Relaxed point defects in AlGaSSe (R3m)

Each is one defect in a periodic cell, named by the atoms that it adds and removes. Nearby atoms may have rearranged, and its site needn't be the most stable one. Unless it was free, the lattice is the bulk crystal's, which may come from another functional.

S in place of one Al atom (Al11Ga12S13Se12, charge -1), loosely relaxed in r2SCAN+rVV10:
48
Lattice="-5.4911 9.5109 0 -7.3215 2.1135 -7.9542 -9.1519 1.0568 7.9542" pbc="T T T"
Ga -11.031 8.489 -5.687
Ga -9.255 5.324 -5.387
Ga -7.37 2.38 -5.191
Se -12.815 7.446 -4.387
Se -14.683 10.578 -4.393
Se -11.01 10.602 -4.396
Se -9.256 7.496 -4.316
Se -11.061 4.179 -4.249
Se -7.347 4.466 -4.083
S -7.476 8.36 -1.165
S -7.307 2.087 -1.016
S -3.667 2.09 -1.002
S -12.88 5.245 -1
S -9.207 5.199 -1.032
S -5.506 5.233 -1.038
S -18.244 8.283 -0.987
S -14.644 8.42 -0.999
S -11.074 8.42 -1.02
S -16.383 11.552 -1.019
S -16.504 5.206 -0.709
Al -12.871 3.026 -0.183
Al -7.365 6.394 -0.18
Al -9.129 9.409 -0.158
Al -11.017 6.289 -0.096
Al -9.141 3.125 -0.037
Al -5.489 3.153 -0.045
Al -16.475 9.464 -0.039
Al -12.84 9.497 -0.026
Al -1.914 3.116 0.1
Al -14.624 6.343 0.058
S -15.918 3.637 0.56
Ga -12.813 3.166 2.306
Ga -7.339 6.321 2.31
Ga -9.2 9.533 2.324
Ga -9.141 3.168 2.441
Ga -5.522 3.165 2.441
Ga -10.99 6.317 2.38
Ga -14.633 6.418 2.521
Ga -16.493 9.512 2.457
Ga -12.841 9.518 2.462
Se -11.01 2.141 3.628
Se -12.805 5.246 3.617
Se -9.147 5.304 3.63
Se -10.966 8.426 3.582
Se -7.327 2.116 3.69
Se -14.653 8.517 3.743
S -12.442 9.218 6.549
Al -12.766 7.41 7.734

S in place of one Al atom (Al11Ga12S13Se12, charge -3), loosely relaxed in r2SCAN+rVV10:
48
Lattice="-5.4911 9.5109 0 -7.3215 2.1135 -7.9542 -9.1519 1.0568 7.9542" pbc="T T T"
Ga -9.068 5.207 -5.607
Ga -11.019 8.588 -5.605
Ga -7.115 2.261 -4.964
Se -9.184 7.388 -4.485
Se -10.968 4.224 -4.393
Se -12.817 7.436 -4.377
Se -14.621 10.596 -4.364
Se -7.353 4.414 -3.989
Se -10.834 10.475 -4.007
S -7.477 8.376 -1.189
S -3.691 2.111 -0.989
S -7.341 2.153 -0.992
S -9.278 5.242 -0.991
S -5.52 5.301 -0.992
S -11.104 8.413 -0.988
S -14.649 8.479 -0.976
S -16.484 11.632 -0.972
S -12.988 5.153 -0.861
S -18.346 8.436 -0.86
Al -7.413 6.427 -0.174
Al -9.137 9.417 -0.188
Al -5.496 3.196 -0.067
Al -11.143 6.283 -0.063
Al -16.421 9.507 -0.093
Al -12.921 9.516 -0.063
Al -13.078 2.981 -0.033
Al -9.212 3.15 -0.025
Al -15.08 5.558 0.163
S -15.712 3.449 0.87
Ga -7.318 6.372 2.31
Ga -9.118 9.525 2.289
Ga -5.487 3.197 2.393
Ga -11.007 6.344 2.382
Ga -16.432 9.56 2.392
Ga -12.787 9.564 2.414
Ga -12.809 3.064 2.451
Ga -9.135 3.194 2.455
Ga -14.732 6.389 2.468
Se -12.83 5.266 3.597
Se -9.139 5.359 3.591
Se -10.921 8.467 3.561
Se -10.92 2.116 3.707
Se -7.276 2.159 3.668
Se -14.603 8.503 3.658
S -9.234 3.516 6.485
S -12.512 9.278 6.472
Al -10.865 4.14 7.788
Al -12.832 7.568 7.795

S in place of one Al atom (Al11Ga12S13Se12, charge -5), loosely relaxed in r2SCAN+rVV10:
48
Lattice="-5.4911 9.5109 0 -7.3215 2.1135 -7.9542 -9.1519 1.0568 7.9542" pbc="T T T"
Al -9.084 5.173 -7.938
Ga -7.522 2.384 -6.051
Ga -11.022 8.575 -5.594
Ga -9.105 5.283 -5.432
Se -12.831 7.432 -4.35
Se -11.158 10.685 -4.441
Se -10.999 4.216 -4.251
Se -9.249 7.471 -4.291
Se -14.647 10.559 -4.339
Se -7.362 4.35 -4.061
S -9.062 5.29 -1.133
S -16.533 5.412 -1.111
S -16.228 11.405 -1.135
S -19.138 11.538 -1.133
S -12.969 5.411 -1.001
S -7.562 8.405 -1.018
S -7.368 2.117 -0.867
S -3.693 2.063 -0.897
S -5.489 5.209 -0.922
S -18.377 8.356 -0.892
S -14.681 8.429 -0.889
S -11.1 8.372 -0.877
Al -7.342 6.392 -0.111
Al -5.53 3.112 0.008
Al -10.977 5.897 0.013
Al -14.828 6.288 -0.015
Al -9.254 9.407 -0.013
Al -16.539 9.464 -0.033
Al -12.846 9.518 -0.001
Al -12.215 3.444 0.07
Al -9.481 3.377 0.06
Ga -12.888 3.19 2.422
Ga -10.98 6.307 2.424
Ga -7.371 6.367 2.383
Ga -9.18 3.179 2.497
Ga -5.515 3.151 2.486
Ga -14.782 6.307 2.495
Ga -16.541 9.548 2.465
Ga -12.859 9.513 2.474
Ga -9.176 9.477 2.465
Se -11.031 2.126 3.723
Se -7.327 2.093 3.745
Se -12.851 5.327 3.674
Se -9.147 5.302 3.707
Se -11.028 8.42 3.662
Se -14.7 8.476 3.677
S -13.869 9.566 7.243
Al -12.855 7.589 7.853

S in place of one Se atom (Al12Ga12S13Se11, charge -2), relaxed in r2SCAN+rVV10:
48
Lattice="-5.4911 9.5109 0 -7.3215 2.1135 -7.9542 -9.1519 1.0568 7.9542" pbc="T T T"
Ga -7.327 2.105 -5.538
Ga -9.174 5.284 -5.529
Ga -10.994 8.423 -5.532
Se -11.015 4.211 -4.282
Se -7.339 4.202 -4.283
Se -12.844 7.372 -4.282
Se -9.156 7.391 -4.259
Se -14.656 10.561 -4.3
Se -10.995 10.552 -4.292
S -3.679 1.961 -1.151
S -18.187 8.522 -1.164
S -5.631 5.36 -1.134
S -7.276 2.142 -0.976
S -12.865 5.255 -0.979
S -9.21 5.286 -0.978
S -14.629 8.446 -0.975
S -11.015 8.406 -0.976
S -7.341 8.444 -1.002
S -16.471 11.645 -0.98
S -16.554 5.3 -0.94
S -20.154 11.548 -0.933
Al -9.095 3.145 -0.054
Al -7.354 6.349 -0.052
Al -16.472 9.515 -0.061
Al -9.164 9.487 -0.059
Al -12.811 9.577 -0.054
Al -12.881 3.12 -0.038
Al -5.045 3.427 0.026
Al -2.266 3.411 0.007
Al -3.668 5.843 0.009
Al -14.728 6.304 -0.037
Al -11.042 6.307 -0.002
Ga -9.122 3.139 2.433
Ga -5.545 3.139 2.417
Ga -7.327 6.332 2.437
Ga -16.506 9.493 2.435
Ga -9.163 9.515 2.432
Ga -12.829 9.561 2.432
Ga -12.821 3.161 2.455
Ga -14.668 6.332 2.456
Ga -11.005 6.329 2.484
S -7.341 2.107 3.529
Se -10.964 2.1 3.656
Se -12.833 5.276 3.697
Se -9.147 5.259 3.665
Se -14.644 8.472 3.651
Se -11.004 8.473 3.659
Al -9.125 1.071 7.878

S in place of one Se atom (Al12Ga12S13Se11, charge -4), relaxed in r2SCAN+rVV10:
48
Lattice="-5.4911 9.5109 0 -7.3215 2.1135 -7.9542 -9.1519 1.0568 7.9542" pbc="T T T"
Ga -7.336 2.102 -5.515
Ga -9.181 5.29 -5.54
Ga -10.991 8.419 -5.543
Se -11.02 4.212 -4.29
Se -7.338 4.209 -4.279
Se -12.841 7.369 -4.292
Se -9.155 7.395 -4.267
Se -14.66 10.557 -4.274
Se -10.996 10.553 -4.283
S -3.623 1.945 -1.113
S -11.101 2.246 -1.106
S -5.618 5.419 -1.102
S -14.602 8.286 -1.113
S -7.08 2.259 -1.024
S -12.878 5.246 -0.959
S -7.385 8.422 -0.959
S -18.06 8.6 -0.994
S -9.222 5.217 -0.908
S -16.57 5.258 -0.918
S -11.08 8.428 -0.92
S -20.2 11.556 -0.907
Al -12.904 3.129 -0.05
Al -14.733 6.279 -0.057
Al -7.422 6.306 -0.051
Al -9.242 9.45 -0.056
Al -9.096 2.691 -0.015
Al -5.063 3.422 -0.036
Al -2.241 3.463 0.002
Al -3.614 5.864 -0.005
Al -11.01 6.328 -0.046
Al -16.033 9.766 -0.031
Al -13.2 9.8 -0.021
Ga -12.819 3.149 2.446
Ga -9.113 3.121 2.401
Ga -5.538 3.141 2.379
Ga -14.671 6.342 2.44
Ga -11.006 6.324 2.448
Ga -7.347 6.322 2.444
Ga -16.481 9.507 2.392
Ga -9.186 9.496 2.443
Ga -12.822 9.567 2.396
S -7.318 2.112 3.536
Se -10.971 2.108 3.669
Se -12.839 5.271 3.685
Se -9.167 5.255 3.672
Se -11.01 8.442 3.676
Se -14.635 8.463 3.659
Al -14.665 10.558 7.904

S in place of one Se atom (Al12Ga12S13Se11, charge -3, atomic moments summing to 0.3 μB), relaxed in r2SCAN+rVV10:
48
Lattice="-5.4911 9.5109 0 -7.3215 2.1135 -7.9542 -9.1519 1.0568 7.9542" pbc="T T T"
Ga -7.334 2.105 -5.54
Ga -9.175 5.292 -5.532
Ga -10.983 8.422 -5.535
Se -11.017 4.211 -4.289
Se -7.331 4.206 -4.293
Se -12.841 7.371 -4.295
Se -9.16 7.389 -4.251
Se -14.658 10.561 -4.298
Se -10.997 10.559 -4.299
S -3.655 1.951 -1.132
S -5.627 5.388 -1.117
S -14.608 8.386 -1.05
S -18.111 8.568 -1.079
S -7.184 2.196 -1.012
S -12.868 5.251 -0.975
S -7.369 8.43 -0.974
S -16.509 11.696 -1.047
S -9.218 5.233 -0.932
S -16.564 5.284 -0.936
S -11.066 8.423 -0.94
S -20.173 11.547 -0.927
Al -12.885 3.12 -0.057
Al -14.729 6.298 -0.063
Al -9.086 2.978 -0.028
Al -5.067 3.417 -0.012
Al -2.261 3.441 0.01
Al -3.642 5.846 0.007
Al -11.032 6.316 -0.015
Al -7.387 6.324 -0.042
Al -9.208 9.47 -0.049
Al -16.285 9.621 -0.036
Al -12.955 9.667 -0.028
Ga -9.109 3.109 2.422
Ga -5.541 3.139 2.395
Ga -12.816 3.153 2.437
Ga -14.667 6.343 2.433
Ga -7.35 6.318 2.447
Ga -16.484 9.508 2.419
Ga -9.191 9.5 2.444
Ga -12.843 9.577 2.421
Ga -11.002 6.328 2.475
S -7.325 2.11 3.542
Se -10.968 2.108 3.663
Se -12.842 5.269 3.681
Se -9.165 5.259 3.683
Se -11.01 8.449 3.684
Se -14.643 8.464 3.658
Al -9.144 1.062 7.881
